Relaxed structures from a DFT study of 4H-SiC (P63mc) with Te on 2.08% of the Si sites (1.0×10²¹ cm⁻³); periodic array of neutral dopants, site beside 4 C (hexagonal), at the undoped r2SCAN lattice

They can include metastable forms, forms that only their symmetry keeps from distorting, and reference structures, such as a clean host or a free molecule. Many lattices were held, and may come from another functional.

A doped cell (48 C, 47 Si and 1 Te atoms), relaxed in r2SCAN on the undoped crystal's lattice:
96
Lattice="0 0 -10.0772 -9.2335 -5.3309 0 -9.2335 5.3309 0" pbc="T T T"
Si -10.755 -2.664 -10.064
Si -12.306 -0.028 -10.075
Si -6.129 0.01 -10.075
Si -3.07 -0.016 -10.064
Te -8.945 5.164 -9.947
C -10.783 -2.651 -8.179
C -7.705 -2.661 -8.19
C -4.623 -2.66 -8.192
C -15.392 0.018 -8.185
C -12.317 -0.001 -8.191
C -9.241 0.003 -8.192
C -6.158 0.006 -8.191
C -3.096 0.003 -8.179
C -10.782 2.672 -8.19
C -7.712 2.659 -8.185
C -4.626 2.671 -8.191
C -0.092 0.053 -7.893
Si -6.159 -3.545 -7.555
Si -13.856 -0.882 -7.558
Si -10.781 -0.877 -7.556
Si -7.698 -0.873 -7.562
Si -4.631 -0.886 -7.556
Si -12.326 1.772 -7.562
Si -9.243 1.775 -7.555
Si -6.164 1.779 -7.558
Si -3.086 1.782 -7.551
Si -9.261 -3.493 -7.485
Si -1.605 -0.895 -7.485
Si -7.693 4.441 -7.55
C -6.164 -3.548 -5.665
C -13.849 -0.892 -5.67
C -10.775 -0.884 -5.66
C -7.694 -0.87 -5.674
C -4.622 -0.888 -5.66
C -12.328 1.767 -5.674
C -9.242 1.781 -5.665
C -6.152 1.778 -5.67
C -3.075 1.776 -5.656
C -9.232 -3.522 -5.613
C -10.799 4.425 -5.613
C -7.688 4.438 -5.649
Si -10.777 -2.656 -5.019
Si -4.623 -2.667 -5.04
Si -7.69 -2.635 -5.042
Si -15.384 -0.002 -5.049
Si -12.317 -0.004 -5.041
Si -9.235 0.006 -5.04
Si -6.155 0.007 -5.041
Si -3.089 -0.001 -5.019
Si 0 0 -5.04
Si -10.796 2.646 -5.042
Si -7.69 2.662 -5.049
Si -4.616 2.665 -5.041
C -7.686 -2.631 -3.178
C -15.369 -0.003 -3.172
C -12.309 -0.011 -3.154
C -9.23 0.001 -3.151
C -6.145 0.004 -3.154
C -10.798 2.64 -3.178
C -7.682 2.65 -3.172
C -13.85 2.662 -3.151
C -4.613 2.663 -3.155
C -10.771 -2.669 -3.135
C -3.074 0.001 -3.135
C -9.215 5.32 -3.136
Si -7.652 -4.404 -2.592
Si -9.245 3.498 -2.592
Si -12.311 -1.784 -2.515
Si -9.228 -1.774 -2.524
Si -6.145 -1.768 -2.52
Si -13.839 0.885 -2.518
Si -10.775 0.875 -2.52
Si -7.686 0.881 -2.518
Si -4.611 0.892 -2.515
Si -1.524 0.88 -2.518
Si -12.311 3.547 -2.524
Si -6.153 3.553 -2.535
C -7.492 -4.256 -0.761
C -9.294 3.285 -0.761
C -12.306 -1.799 -0.621
C -9.224 -1.775 -0.628
C -6.117 -1.743 -0.624
C -10.783 0.838 -0.624
C -13.814 0.881 -0.625
C -7.67 0.861 -0.625
C -4.595 0.895 -0.621
C -1.529 0.883 -0.617
C -12.308 3.545 -0.628
C -6.154 3.553 -0.645
Si -7.658 -2.588 -0.009
Si -15.357 -0.001 -0.001
Si -9.226 -0.003 -0.002
Si -10.821 2.595 -0.009
Si -7.678 2.638 -0.001
Si -13.844 2.66 -0.002
Si -4.614 2.664 -0.002

A doped cell (48 C, 47 Si and 1 Te atoms), relaxed in r2SCAN on the undoped crystal's lattice:
96
Lattice="0 0 -10.0772 -9.2335 -5.3309 0 -9.2335 5.3309 0" pbc="T T T"
C -8.974 -5.181 -8.199
C -10.772 -2.677 -8.182
C -4.607 -2.66 -8.182
C -13.882 -2.635 -8.195
C -7.663 -2.635 -8.195
C -15.347 0.012 -8.195
C -12.322 -0.043 -8.195
C -9.223 -0.043 -8.195
C -6.198 0.012 -8.195
C -3.337 0.15 -8.199
C -10.772 2.366 -8.199
C -7.705 2.671 -8.182
Te -1.539 -0.888 -7.922
Si -6.151 -3.552 -7.559
Si -13.85 -0.888 -7.565
Si -10.772 -0.893 -7.559
Si -7.695 -0.888 -7.565
Si -6.16 1.779 -7.559
Si -12.36 -3.485 -7.536
Si -9.185 -3.485 -7.536
Si -16.844 -0.881 -7.536
Si -4.701 -0.881 -7.536
Si -12.347 1.701 -7.536
Si -9.198 1.701 -7.536
C -6.158 -3.555 -5.664
C -12.314 -3.542 -5.655
C -9.231 -3.542 -5.655
C -16.916 -0.892 -5.655
C -13.85 -0.888 -5.667
C -10.772 -0.885 -5.664
C -7.695 -0.888 -5.667
C -4.629 -0.892 -5.655
C -12.32 1.769 -5.655
C -9.224 1.769 -5.655
C -6.153 1.775 -5.664
C -1.539 -0.888 -5.65
Si -9.223 -5.325 -5.045
Si -13.855 -2.66 -5.034
Si -10.772 -2.658 -5.033
Si -7.689 -2.66 -5.034
Si -4.623 -2.669 -5.033
Si -15.381 0.002 -5.034
Si -12.314 -0.007 -5.034
Si -9.231 -0.007 -5.034
Si -6.163 0.002 -5.034
Si -3.088 0.006 -5.045
Si -10.772 2.654 -5.045
Si -7.688 2.662 -5.033
C -9.232 -5.33 -3.151
C -13.853 -2.662 -3.151
C -10.772 -2.663 -3.151
C -7.691 -2.662 -3.151
C -4.619 -2.667 -3.151
C -15.384 0.001 -3.151
C -12.313 -0.005 -3.151
C -9.232 -0.005 -3.151
C -6.161 0.001 -3.151
C -3.079 0.001 -3.151
C -10.772 2.664 -3.151
C -7.692 2.664 -3.151
Si -10.772 -4.437 -2.519
Si -7.686 -4.437 -2.524
Si -15.391 -1.775 -2.517
Si -12.312 -1.78 -2.517
Si -9.232 -1.78 -2.517
Si -6.154 -1.775 -2.517
Si -3.082 -1.78 -2.519
Si -13.847 0.889 -2.517
Si -10.772 0.878 -2.524
Si -7.697 0.889 -2.517
Si -4.626 0.894 -2.524
Si -9.229 3.551 -2.519
C -10.772 -4.428 -0.622
C -7.679 -4.433 -0.642
C -15.392 -1.772 -0.625
C -12.314 -1.782 -0.625
C -9.231 -1.782 -0.625
C -6.152 -1.772 -0.625
C -3.09 -1.784 -0.622
C -13.845 0.889 -0.625
C -10.772 0.87 -0.642
C -7.7 0.889 -0.625
C -4.632 0.898 -0.642
C -9.221 3.547 -0.622
Si -9.222 -5.324 -0.019
Si -10.772 -2.662 0
Si -7.687 -2.662 -0.005
Si -4.619 -2.667 0
Si -15.382 0.004 -0.005
Si -12.311 -0.008 -0.005
Si -9.234 -0.008 -0.005
Si -6.163 0.004 -0.005
Si -3.089 0.007 -0.019
Si -10.772 2.652 -0.019
Si -7.692 2.664 0
Si -4.624 2.669 -0.005
